Relaxed surfaces of CaBa2B2N4 (R-3m)

Miller indices refer to the conventional cell with roughly a = 10.9 Å, c = 13.4 Å. A slab's termination, or an adsorbate's site, needn't be the most stable one. Unless it was free, the lattice is the bulk crystal's, which may come from another functional.

A (10-14) slab (24 B, 24 Ba, 12 Ca and 48 N atoms), relaxed in r2SCAN+rVV10 with the first 52 atoms held:
108
Lattice="11.0941 0 0 0 13.4981 0 0 0 28.8998" pbc="T T F"
N 0 10.21 11.916
N 3.799 5.804 12.013
N 7.295 5.804 12.013
N 3.849 12.575 12.171
N 7.246 12.575 12.171
B 2.774 6.57 12.442
B 8.321 6.57 12.442
Ba 2.905 10.004 12.378
Ba 8.189 10.004 12.378
B 2.774 13.319 12.442
B 8.321 13.319 12.442
Ba 2.642 3.136 12.505
Ba 8.453 3.136 12.505
N 1.698 0.565 12.712
N 9.396 0.565 12.712
N 1.748 7.336 12.871
N 9.346 7.336 12.871
N 5.547 2.93 12.967
N 5.547 9.783 13.099
Ca 5.547 12.096 13.839
Ba 0 12.292 13.947
B 5.547 2.011 13.956
Ba 0 5.228 13.964
Ca 0 8.76 13.956
B 5.547 8.76 13.956
Ca 5.547 5.424 14.072
N 5.547 7.737 14.813
N 5.547 1.092 14.944
N 1.748 10.184 15.041
N 9.346 10.184 15.041
N 1.698 3.457 15.199
N 9.396 3.457 15.199
Ba 2.642 0.885 15.406
Ba 8.453 0.885 15.406
B 2.774 4.201 15.469
B 8.321 4.201 15.469
Ba 2.905 7.516 15.533
Ba 8.189 7.516 15.533
B 2.774 10.95 15.469
B 8.321 10.95 15.469
N 3.849 4.945 15.74
N 7.246 4.945 15.74
N 3.799 11.716 15.898
N 7.295 11.716 15.898
N 0 7.31 15.995
N 0 0.665 16.126
Ca 0 2.978 16.867
Ba 5.547 3.174 16.975
B 0 6.391 16.983
Ba 5.547 9.608 16.992
B 0 13.14 16.983
Ca 5.547 13.14 16.983
Ba 0 9.466 7.903
Ca 0 0.428 8.158
N 1.65 7.998 9.116
N 9.444 7.998 9.116
N 1.802 1.266 9.201
N 9.292 1.266 9.201
Ba 2.41 5.463 9.333
Ba 8.684 5.463 9.333
B 2.658 8.843 9.403
B 8.436 8.843 9.403
B 2.781 2.139 9.524
B 8.313 2.139 9.524
Ba 2.784 12.232 9.597
Ba 8.31 12.232 9.597
N 0 11.816 9.721
N 3.602 9.711 9.765
N 7.493 9.711 9.765
N 3.731 2.983 9.971
N 7.363 2.983 9.971
N 0 5.407 10.075
Ba 5.547 8.21 10.845
B 0 11.003 10.829
B 0 4.351 10.901
Ca 0 7.66 10.95
Ba 5.547 0.99 11.059
Ca 5.547 4.3 11.06
Ca 0 1.156 11.17
N 0 3.381 11.795
Ca 0 9.857 16.983
N 0 12.064 17.778
N 3.909 0.841 18.073
N 7.185 0.841 18.073
N 0 5.64 18.094
N 3.687 7.707 18.093
N 7.407 7.707 18.093
N 1.983 2.661 18.206
N 9.111 2.661 18.206
B 2.93 1.754 18.254
B 8.165 1.754 18.254
B 2.709 8.547 18.44
B 8.385 8.547 18.44
Ba 2.75 5.034 18.592
Ba 8.344 5.034 18.592
N 1.661 9.35 18.671
N 9.433 9.35 18.671
Ba 2.549 11.916 18.699
Ba 8.546 11.916 18.699
N 5.547 11.924 19.064
N 5.547 5.018 19.282
Ca 5.547 7.353 19.484
B 5.547 10.751 19.736
Ca 5.547 0.745 19.806
Ba 0 7.837 19.789
B 5.547 3.918 20.07
N 5.547 9.509 20.168
N 5.547 2.77 20.72

A (01-12) slab (12 B, 12 Ba, 6 Ca and 24 N atoms), relaxed in r2SCAN+rVV10 with the first 23 atoms held:
54
Lattice="7.689 0 0 0 11.0941 0 0 0 24.9185" pbc="T T F"
N 6.069 0 11.148
N 2.185 5.547 11.311
B 7.375 0 11.425
Ba 1.694 2.642 11.433
Ba 5.366 2.642 11.418
B 3.53 5.547 11.425
Ca 7.375 5.547 11.425
Ba 1.694 8.453 11.433
Ba 5.366 8.453 11.418
N 4.875 5.547 11.54
N 0.991 0 11.703
N 7.397 3.799 13.215
N 7.397 7.295 13.215
N 3.442 1.698 13.331
N 3.442 9.396 13.331
Ca 1.833 0 13.981
Ba 5.506 0 13.964
B 3.687 2.774 14.083
B 7.532 2.774 14.083
B 3.687 8.321 14.083
B 7.532 8.321 14.083
Ba 1.869 5.547 14.202
Ca 5.542 5.547 14.185
N 3.275 3.996 8.411
Ba 5.329 5.547 8.364
N 3.275 7.098 8.411
Ba 1.511 0 8.55
N 7.106 1.628 8.565
N 7.106 9.466 8.565
Ca 5.386 0 8.941
B 3.451 2.779 8.9
Ca 1.651 5.547 8.919
B 3.451 8.315 8.9
B 7.298 2.832 9.063
B 7.298 8.262 9.063
N 3.588 1.619 9.566
N 3.588 9.475 9.566
N 7.435 3.983 9.757
N 7.435 7.111 9.757
N 3.933 3.782 14.955
N 3.933 7.312 14.955
N 7.663 1.832 15.077
N 7.663 9.262 15.077
N 6.422 5.547 16.431
N 2.387 0 16.554
Ca 7.599 0 16.567
Ba 2.039 2.857 16.65
Ba 2.039 8.237 16.65
B 3.744 0 16.679
N 5.098 0 16.713
Ba 5.726 3.05 16.693
B 0.048 5.547 16.735
Ba 5.726 8.044 16.693
N 1.372 5.547 16.902

A (01-11) slab (30 B, 30 Ba, 15 Ca and 60 N atoms), relaxed in r2SCAN+rVV10 with the first 73 atoms held:
135
Lattice="11.0941 0 0 -5.547 15.9738 0 0 0 31.2908" pbc="T T F"
Ca 0 7.251 12.294
B 5.547 7.251 12.294
B -2.774 15.238 12.294
B 2.774 15.238 12.294
N -3.849 11.593 12.782
N 3.849 11.593 12.782
Ca 5.547 13.327 12.859
N 0 4.856 13.017
Ba 2.905 5.359 12.969
Ba 8.189 5.359 12.969
N 5.547 6.112 12.99
Ba 0 13.367 13.08
N -3.799 15.4 13.157
N 3.799 15.4 13.157
B 0 3.625 13.573
B -2.774 11.612 13.573
B 2.774 11.612 13.573
N -1.748 7.825 13.989
N 1.748 7.825 13.989
N 0 2.395 14.129
Ba 5.547 9.858 14.066
N 5.547 1.139 14.156
Ba 2.905 1.892 14.177
Ba 8.189 1.892 14.177
Ca 0 9.898 14.286
N -1.698 11.631 14.364
N 1.698 11.631 14.364
Ca 0 0 14.852
B 5.547 0 14.852
B -2.774 7.987 14.852
B 2.774 7.987 14.852
N 3.849 4.343 15.34
N 7.246 4.343 15.34
Ca 5.547 6.076 15.418
Ba -2.642 14.082 15.528
Ba 2.642 14.082 15.528
N 0 14.835 15.549
Ba 0 6.116 15.639
N 5.547 13.579 15.576
N 3.799 8.149 15.715
N 7.295 8.149 15.715
B 2.774 4.361 16.131
B 8.321 4.361 16.131
B 5.547 12.348 16.131
N 1.748 0.574 16.548
N 9.346 0.574 16.548
Ba 5.547 2.607 16.624
N 0 9.862 16.714
Ba -2.642 10.615 16.735
Ba 2.642 10.615 16.735
N 5.547 11.118 16.687
Ca 0 2.647 16.845
N 1.698 4.38 16.923
N 9.396 4.38 16.923
B 2.774 0.736 17.411
B 8.321 0.736 17.411
B 0 8.723 17.411
Ca 5.547 8.723 17.411
N -1.698 13.066 17.899
N 1.698 13.066 17.899
Ca 0 14.799 17.977
N 5.547 6.328 18.134
Ba 2.642 6.831 18.086
Ba 8.453 6.831 18.086
N 0 7.584 18.107
Ba 5.547 14.839 18.197
N 3.799 0.898 18.274
N 7.295 0.898 18.274
B 5.547 5.098 18.69
B -2.774 13.084 18.69
B 2.774 13.084 18.69
N 3.799 9.297 19.106
N 7.295 9.297 19.106
Ba 8.154 2.027 8.069
N 5.924 3.198 8.315
Ba 2.808 0.844 8.593
B 5.574 1.984 8.718
N -4.183 14.77 8.703
N 5.496 0.698 9.101
B 5.969 14.249 9.479
Ca 0.038 14.597 10.009
N 9.378 2.656 10.131
N 0.225 6.373 10.183
B 1.562 6.438 10.205
N 1.631 2.428 10.269
Ba 5.127 4.868 10.257
Ba -2.946 12.852 10.394
N 2.881 6.5 10.488
N -0.074 12.199 10.503
N 5.301 13.695 10.506
Ca 0.063 4.134 10.602
Ba 2.952 12.676 10.569
B 2.723 2.711 10.989
B 8.335 2.848 10.965
B -0.051 10.942 11.037
Ba -0.1 0.599 11.262
N -1.761 15.028 11.428
N 1.77 14.979 11.441
Ba 2.958 8.917 11.452
Ca 5.588 1.377 11.719
N 3.821 2.971 11.705
N 5.668 8.442 11.677
N -0.055 9.756 11.678
N 7.316 3.051 11.798
Ba -2.818 9.259 11.773
N 5.57 3.825 19.149
Ca 5.527 11.376 19.237
N -0.034 2.42 19.303
Ba 8.491 3.356 19.287
Ba 2.415 3.533 19.416
N 3.895 13.157 19.428
N -3.861 13.178 19.475
Ba 0.093 11.064 19.61
Ca 5.56 1.626 19.657
B 2.704 9.288 19.898
B -2.712 9.405 19.902
B 0.157 1.342 20.055
N -1.953 5.735 20.509
Ca -0.134 7.537 20.571
N 1.583 9.165 20.572
N -1.577 9.43 20.572
N 0.329 0.188 20.734
Ba -2.952 15.174 20.821
N 3.706 5.71 20.901
Ba 5.409 7.794 20.892
Ba 3.332 15.546 21.041
N 1.095 5.435 21.198
B 2.404 5.7 21.201
B 8.014 5.876 21.242
Ca 5.388 4.292 21.647
N 8.283 1.996 21.709
N 5.608 1.851 21.893
B 6.956 1.91 21.921
N 6.893 5.913 21.944
Ba -0.812 4.069 22.131

A (11-23) slab (24 B, 24 Ba, 12 Ca and 48 N atoms), relaxed in r2SCAN+rVV10 with the first 62 atoms held:
108
Lattice="7.689 0 0 0.3145 17.4694 0 0 0 32.143" pbc="T T F"
Ba 2.009 7.803 12.276
Ba 5.68 7.798 12.262
N 7.666 1.121 12.524
N 7.712 12.778 12.558
N 6.383 5.199 12.808
B 7.689 5.284 13.073
B 4.002 14.019 13.073
B 7.846 14.019 13.073
N 1.306 5.369 13.337
N 7.712 9.447 13.622
N 0.292 15.26 13.587
Ba 2.009 2.77 13.884
Ba 5.68 2.765 13.869
Ba 2.183 11.413 14.03
Ca 5.856 11.408 14.014
N 4.247 13.224 14.116
N 3.756 7.482 14.371
N 2.814 17.434 14.651
Ca 0 0 14.76
B 3.845 0 14.76
B 0.157 8.735 14.76
B 4.002 8.735 14.76
N 5.19 0.035 14.87
N 4.247 9.988 15.15
N 3.756 4.246 15.405
Ca 2.147 6.062 15.507
Ba 5.82 6.056 15.491
Ba 5.995 14.699 15.637
Ba 2.323 14.704 15.652
N 7.712 2.21 15.934
N 0.292 8.022 15.899
N 6.698 12.101 16.184
B 0.157 3.451 16.448
B 4.002 3.451 16.448
B 0.314 12.185 16.448
N 1.62 12.27 16.713
N 0.292 4.691 16.963
N 0.337 16.349 16.997
Ba 5.995 9.667 17.245
Ba 2.323 9.671 17.259
Ba 2.183 0.845 17.405
Ca 5.856 0.84 17.39
N 4.247 2.655 17.492
N 4.071 14.383 17.746
N 2.814 6.866 18.027
Ca 0.314 6.901 18.136
B 4.159 6.901 18.136
B 0.472 15.636 18.136
B 4.316 15.636 18.136
N 5.504 6.936 18.245
N 4.562 16.889 18.526
N 4.071 11.147 18.78
Ca 2.462 12.963 18.882
Ba 6.135 12.958 18.867
Ba 2.323 4.136 19.027
Ba 5.995 4.131 19.013
N 0.337 9.111 19.309
N 0.606 14.923 19.275
N 6.698 1.533 19.559
B 0.314 1.617 19.824
B 0.472 10.352 19.824
B 4.316 10.352 19.824
Ca 7.333 3.887 8.052
N 2.308 3.19 8.213
B 3.65 3.365 8.198
N 4.998 3.426 8.356
Ba 1.556 0.664 8.849
Ba 5.264 0.766 8.805
N 7.362 5.608 9.49
N 6.307 15.741 9.645
B 7.63 15.779 9.826
B 7.526 6.864 9.953
N 7.403 2.319 10.119
N 1.25 15.856 10.116
Ca 5.747 4.165 10.633
Ba 1.841 4.349 10.55
N 7.688 8.046 10.567
Ba 1.983 13.413 10.603
Ba 5.689 13.306 10.726
N 3.387 0.57 10.762
B 7.543 1.711 11.328
B 3.661 1.79 11.259
Ca 7.721 10.297 11.423
B 3.921 10.644 11.404
N 2.567 10.667 11.371
N 5.273 10.682 11.524
N 3.955 2.987 11.762
N 3.759 14.754 11.969
Ca 2.128 16.644 12.179
Ba 5.79 16.698 12.18
N 1.645 1.55 19.948
N 0.646 11.669 19.928
N 0.316 5.988 20.259
Ca 6.057 7.658 20.526
Ba 6.434 16.645 20.522
N 4.545 9.383 20.696
Ba 2.621 16.581 20.749
Ba 2.436 7.85 20.972
N 4.403 6.151 21.12
B 0.237 4.997 21.167
N 3.921 3.553 21.371
B 4.155 4.881 21.367
N 0.145 3.874 21.866
Ca 1.999 2.526 22.114
N 4.955 17.366 22.415
Ba 5.83 2.373 22.554
B 3.443 0.186 22.957
N 2.137 0.429 23.047
